Relaxed structures: Pmmn Cu3Sn(001) on Pm-3m BaZrO3(100)

3 cells of Cu3Sn(001) on 4 of BaZrO3(100), with [100] along [010]; the film is strained by +2.4% and −2.0% in the plane and −0.1% along its normal. The learned potential PET-MAD placed the film on the substrate, for up to three pairs of terminations. DFT then relaxed up to 6 Å on each side of the interface, with the rest of the substrate held and the rest of the film rigid, and the same atoms of each slab alone.

The interface (20 Ba, 54 Cu, 60 O, 18 Sn and 20 Zr atoms), relaxed in r2SCAN+rVV10:
172
Lattice="4.1947 0 0 0 16.7788 0 0 0 48" pbc="T T F"
O 0.002 2.095 7.114
Zr 2.095 2.093 7.142
O 2.101 4.192 7.115
O 0.002 6.289 7.114
Zr 2.095 6.288 7.142
O 2.101 8.387 7.115
O 0.002 10.484 7.114
Zr 2.095 10.483 7.142
O 2.101 12.582 7.115
O 0.002 14.679 7.114
Zr 2.095 14.677 7.142
O 2.101 16.776 7.115
Ba 4.193 4.192 9.049
Ba 4.193 8.387 9.049
Ba 4.193 12.581 9.049
Ba 4.193 16.776 9.049
O 2.1 2.096 9.124
O 2.1 6.29 9.124
O 2.1 10.485 9.124
O 2.1 14.68 9.124
O 2.1 -0.001 11.236
O 0.001 2.095 11.235
Zr 2.095 2.096 11.244
O 2.1 4.194 11.236
O 0.001 6.289 11.235
Zr 2.095 6.291 11.244
O 2.1 8.388 11.236
O 0.001 10.484 11.235
Zr 2.095 10.486 11.244
O 2.1 12.583 11.236
O 0.001 14.679 11.235
Zr 2.095 14.68 11.244
Ba 0 0 13.32
O 2.097 2.097 13.32
Ba 0 4.195 13.32
O 2.097 6.292 13.32
Ba 0 8.389 13.32
O 2.097 10.487 13.32
Ba 0 12.584 13.32
O 2.097 14.681 13.32
O 2.097 0 15.417
O 0 2.097 15.417
Zr 2.097 2.097 15.417
O 2.097 4.195 15.417
O 0 6.292 15.417
Zr 2.097 6.292 15.417
O 2.097 8.389 15.417
O 0 10.487 15.417
Zr 2.097 10.487 15.417
O 2.097 12.584 15.417
O 0 14.681 15.417
Zr 2.097 14.681 15.417
Ba 0 0 17.514
O 2.097 2.097 17.514
Ba 0 4.195 17.514
O 2.097 6.292 17.514
Ba 0 8.389 17.514
O 2.097 10.487 17.514
Ba 0 12.584 17.514
O 2.097 14.681 17.514
O 2.097 0 19.612
O 0 2.097 19.612
Zr 2.097 2.097 19.612
O 2.097 4.195 19.612
O 0 6.292 19.612
Zr 2.097 6.292 19.612
O 2.097 8.389 19.612
O 0 10.487 19.612
Zr 2.097 10.487 19.612
O 2.097 12.584 19.612
O 0 14.681 19.612
Zr 2.097 14.681 19.612
Ba 0 0 21.695
O 2.098 2.032 21.716
Ba 0 4.215 21.686
O 2.098 6.327 21.697
Ba 0 8.389 21.682
O 2.098 10.451 21.697
Ba 0 12.564 21.686
O 2.098 14.746 21.716
O 2.098 4.187 23.664
O 2.098 12.592 23.664
O 0 2.071 23.813
Zr 2.098 2.108 23.811
O 0 6.323 23.769
Zr 2.098 6.296 23.826
O 0 10.457 23.769
Zr 2.098 10.483 23.825
O 0 14.707 23.813
Zr 2.098 14.671 23.811
O 2.098 0 23.941
O 2.098 8.39 23.901
Ba 0 4.301 25.708
Ba 0 12.479 25.706
Ba 0 0 25.844
Ba 0.001 8.392 25.808
O 2.098 2.254 25.919
O 2.098 6.087 25.867
O 2.098 10.69 25.867
O 2.098 14.522 25.918
Sn 2.098 2.602 28.061
Cu 2.098 5.606 28.066
Cu 2.098 11.164 28.059
Sn 2.098 14.171 28.061
Sn 2.098 8.385 28.624
Cu 2.098 16.775 28.756
Cu 0.001 4.124 28.915
Cu 0.001 12.647 28.913
Cu 0 6.669 29.014
Cu 0.001 10.102 29.014
Cu 0.001 1.389 29.066
Cu 0.001 15.383 29.065
Cu 2.098 12.593 30.348
Cu 2.098 4.176 30.352
Cu 2.098 1.558 30.649
Cu 2.098 6.782 30.611
Cu 2.098 9.989 30.61
Cu 2.099 15.212 30.648
Cu 0.001 8.386 30.951
Cu 0.001 2.828 31.215
Cu 0.001 13.941 31.214
Sn 0.001 16.774 31.347
Sn 0.001 5.504 31.425
Sn 0.001 11.267 31.425
Sn 2.099 2.828 32.937
Sn 2.099 8.384 32.86
Sn 2.099 13.938 32.936
Cu 2.099 5.625 33.142
Cu 2.099 11.143 33.142
Cu 2.099 16.773 33.12
Cu 0.002 1.37 33.777
Cu 0.001 4.211 33.774
Cu 0.002 6.963 33.777
Cu 0.001 9.804 33.774
Cu 0.002 12.556 33.777
Cu 0.001 15.397 33.774
Cu 2.099 1.415 35.264
Cu 2.098 4.166 35.263
Cu 2.099 7.008 35.264
Cu 2.098 9.759 35.263
Cu 2.099 12.601 35.264
Cu 2.098 15.352 35.263
Cu 0.001 2.791 35.945
Cu 0.001 8.384 35.945
Cu 0.001 13.977 35.945
Sn 0.001 5.587 36.129
Sn 0.001 11.18 36.129
Sn 0.001 16.773 36.129
Sn 2.1 2.79 37.648
Sn 2.1 8.383 37.648
Sn 2.1 13.976 37.648
Cu 2.098 5.588 37.881
Cu 2.098 11.18 37.881
Cu 2.098 16.773 37.881
Cu 0.002 1.322 38.49
Cu 0.001 4.256 38.488
Cu 0.002 6.915 38.49
Cu 0.001 9.849 38.488
Cu 0.002 12.508 38.49
Cu 0.001 15.442 38.488
Cu 2.098 1.423 40.014
Cu 2.099 4.155 40.011
Cu 2.098 7.016 40.014
Cu 2.099 9.748 40.011
Cu 2.098 12.609 40.014
Cu 2.099 15.341 40.011
Cu 0.001 2.788 40.5
Cu 0.001 8.382 40.5
Cu 0.001 13.974 40.5
Sn 4.194 5.587 40.928
Sn 4.194 11.18 40.928
Sn 4.194 16.773 40.928

The strained slab of Pmmn Cu3Sn(001) alone (54 Cu and 18 Sn atoms), relaxed in r2SCAN+rVV10:
72
Lattice="4.1947 0 0 0 16.7788 0 0 0 25.92" pbc="T T F"
Sn 2.1 2.789 6.437
Sn 2.1 8.382 6.436
Sn 2.1 13.975 6.435
Cu 2.1 5.585 6.99
Cu 2.1 11.178 6.987
Cu 2.099 16.771 6.987
Cu 0.002 1.402 7.47
Cu 0.002 4.174 7.471
Cu 0.002 6.996 7.47
Cu 0.002 9.769 7.47
Cu 0.002 12.588 7.469
Cu 0.002 15.361 7.469
Cu 2.099 1.49 8.945
Cu 2.1 4.085 8.946
Cu 2.1 7.086 8.944
Cu 2.1 9.681 8.945
Cu 2.1 12.677 8.943
Cu 2.099 15.271 8.944
Cu 0.002 2.788 9.633
Cu 0.002 8.383 9.633
Cu 0.002 13.974 9.632
Sn 0.002 5.586 9.783
Sn 0.002 11.179 9.784
Sn 0.002 16.77 9.784
Sn 2.1 2.787 11.348
Sn 2.1 8.38 11.348
Sn 2.1 13.973 11.347
Cu 2.1 5.584 11.526
Cu 2.1 11.177 11.526
Cu 2.1 16.77 11.526
Cu 0.003 1.367 12.201
Cu 0.002 4.208 12.198
Cu 0.003 6.96 12.201
Cu 0.002 9.801 12.198
Cu 0.003 12.553 12.201
Cu 0.002 15.394 12.198
Cu 2.1 1.412 13.688
Cu 2.099 4.163 13.687
Cu 2.1 7.005 13.688
Cu 2.099 9.756 13.687
Cu 2.1 12.598 13.688
Cu 2.099 15.349 13.687
Cu 0.002 2.788 14.37
Cu 0.002 8.381 14.37
Cu 0.002 13.974 14.37
Sn 0.002 5.584 14.553
Sn 0.002 11.177 14.553
Sn 0.002 16.77 14.553
Sn 2.101 2.786 16.073
Sn 2.101 8.379 16.073
Sn 2.101 13.972 16.073
Cu 2.099 5.584 16.305
Cu 2.099 11.177 16.305
Cu 2.099 16.77 16.305
Cu 0.003 1.319 16.914
Cu 0.002 4.253 16.913
Cu 0.003 6.912 16.914
Cu 0.002 9.846 16.913
Cu 0.003 12.505 16.914
Cu 0.002 15.439 16.913
Cu 2.099 1.42 18.438
Cu 2.1 4.152 18.435
Cu 2.099 7.013 18.438
Cu 2.1 9.745 18.435
Cu 2.099 12.606 18.438
Cu 2.1 15.338 18.435
Cu 0.002 2.785 18.924
Cu 0.002 8.378 18.924
Cu 0.002 13.971 18.924
Sn 0 5.584 19.352
Sn 0 11.177 19.352
Sn 0 16.77 19.352

The interface (20 Ba, 54 Cu, 60 O, 18 Sn and 20 Zr atoms), relaxed in r2SCAN+rVV10:
172
Lattice="4.1947 0 0 0 16.7788 0 0 0 48" pbc="T T F"
O 2.089 2.092 7.151
O 2.089 6.287 7.151
O 2.089 10.481 7.151
O 2.089 14.676 7.151
Ba 0.007 0.002 7.301
Ba 0.007 4.197 7.301
Ba 0.007 8.392 7.301
Ba 0.007 12.586 7.301
Zr 2.098 2.097 9.193
O 4.193 2.091 9.219
O 2.095 4.192 9.219
Zr 2.098 6.291 9.193
O 4.193 6.285 9.219
O 2.095 8.387 9.219
Zr 2.098 10.486 9.193
O 4.193 10.48 9.219
O 2.095 12.582 9.219
Zr 2.098 14.681 9.193
O 4.193 14.675 9.219
O 2.095 16.776 9.219
O 2.097 2.096 11.343
O 2.097 6.29 11.343
O 2.097 10.485 11.343
O 2.097 14.68 11.343
Ba 0 -0.001 11.366
Ba 0 4.194 11.366
Ba 0 8.389 11.366
Ba 0 12.583 11.366
O 2.097 0 13.433
O 0 2.097 13.433
Zr 2.097 2.097 13.433
O 2.097 4.195 13.433
O 0 6.292 13.433
Zr 2.097 6.292 13.433
O 2.097 8.389 13.433
O 0 10.487 13.433
Zr 2.097 10.487 13.433
O 2.097 12.584 13.433
O 0 14.681 13.433
Zr 2.097 14.681 13.433
Ba 0 0 15.53
O 2.097 2.097 15.53
Ba 0 4.195 15.53
O 2.097 6.292 15.53
Ba 0 8.389 15.53
O 2.097 10.487 15.53
Ba 0 12.584 15.53
O 2.097 14.681 15.53
O 2.097 0 17.628
O 0 2.097 17.628
Zr 2.097 2.097 17.628
O 2.097 4.195 17.628
O 0 6.292 17.628
Zr 2.097 6.292 17.628
O 2.097 8.389 17.628
O 0 10.487 17.628
Zr 2.097 10.487 17.628
O 2.097 12.584 17.628
O 0 14.681 17.628
Zr 2.097 14.681 17.628
Ba 0 0 19.725
O 2.097 2.097 19.725
Ba 0 4.195 19.725
O 2.097 6.292 19.725
Ba 0 8.389 19.725
O 2.097 10.487 19.725
Ba 0 12.584 19.725
O 2.097 14.681 19.725
O 2.098 0 21.799
O 0 2.099 21.834
Zr 2.098 2.107 21.827
O 2.098 4.194 21.791
O 0 6.289 21.834
Zr 2.098 6.282 21.827
O 2.098 8.388 21.799
O 0 10.498 21.818
Zr 2.098 10.477 21.795
O 2.098 12.583 21.782
O 0 14.668 21.817
Zr 2.098 14.69 21.794
Ba 0.001 0.032 23.943
O 2.098 2.119 23.941
O 2.098 6.266 23.941
Ba 0.001 8.357 23.943
O 2.098 10.515 23.899
Ba 0.001 12.585 23.862
O 2.098 14.647 23.897
Ba 0.001 4.195 23.986
O 2.098 8.411 25.739
O 2.098 12.581 25.744
O 2.098 16.749 25.737
O 2.098 4.19 25.854
Zr 2.098 10.511 25.908
Zr 2.098 14.661 25.906
Zr 2.098 2.055 26.01
Zr 2.098 6.336 26.01
O 0.001 10.396 26.009
O 0.001 14.761 26.005
O 0.001 1.969 26.062
O 0.001 6.409 26.062
Cu 0.001 1.426 28.198
Cu 0.001 6.928 28.196
Sn 0.001 9.785 28.247
Sn 0.001 15.344 28.251
Sn 0.002 4.177 28.385
Cu 0.001 12.564 28.661
Cu 2.099 0.088 28.873
Cu 2.099 8.264 28.877
Cu 2.099 2.626 29.016
Cu 2.099 5.729 29.015
Cu 2.099 11.128 29.021
Cu 2.099 13.998 29.019
Cu 0.002 0.043 30.459
Cu 0.002 8.308 30.46
Cu 0.002 2.705 30.573
Cu 0.002 5.647 30.573
Cu 0.002 11.059 30.628
Cu 0.002 14.068 30.629
Cu 2.099 4.176 31.065
Cu 2.099 9.699 31.179
Cu 2.099 15.43 31.178
Sn 2.099 12.564 31.313
Sn 2.099 1.366 31.411
Sn 2.099 6.984 31.413
Sn 0.002 4.174 32.883
Sn 0.002 9.742 32.914
Sn 0.002 15.385 32.914
Cu 0.002 1.392 33.121
Cu 0.002 6.957 33.122
Cu 0.002 12.564 33.066
Cu 2.099 0.002 33.76
Cu 2.1 2.754 33.763
Cu 2.099 5.595 33.76
Cu 2.1 8.347 33.763
Cu 2.099 11.187 33.76
Cu 2.1 13.94 33.763
Cu 0.002 2.798 35.249
Cu 0.002 5.55 35.249
Cu 0.002 8.391 35.249
Cu 0.002 11.142 35.249
Cu 0.002 13.984 35.249
Cu 0.002 16.735 35.249
Cu 2.099 4.174 35.931
Cu 2.099 9.767 35.931
Cu 2.099 15.36 35.931
Sn 2.099 1.378 36.115
Sn 2.099 6.971 36.115
Sn 2.099 12.563 36.115
Sn 0.003 4.173 37.634
Sn 0.003 9.766 37.634
Sn 0.003 15.359 37.634
Cu 0.001 1.378 37.867
Cu 0.001 6.971 37.867
Cu 0.001 12.564 37.867
Cu 2.099 0.047 38.474
Cu 2.1 2.705 38.475
Cu 2.099 5.639 38.474
Cu 2.1 8.298 38.475
Cu 2.099 11.232 38.474
Cu 2.1 13.891 38.475
Cu 0.002 2.807 40
Cu 0.002 5.538 39.997
Cu 0.002 8.399 40
Cu 0.002 11.131 39.997
Cu 0.002 13.992 40
Cu 0.002 16.724 39.997
Cu 2.099 4.172 40.486
Cu 2.099 9.765 40.486
Cu 2.099 15.358 40.486
Sn 2.097 1.377 40.914
Sn 2.097 6.97 40.914
Sn 2.097 12.563 40.914
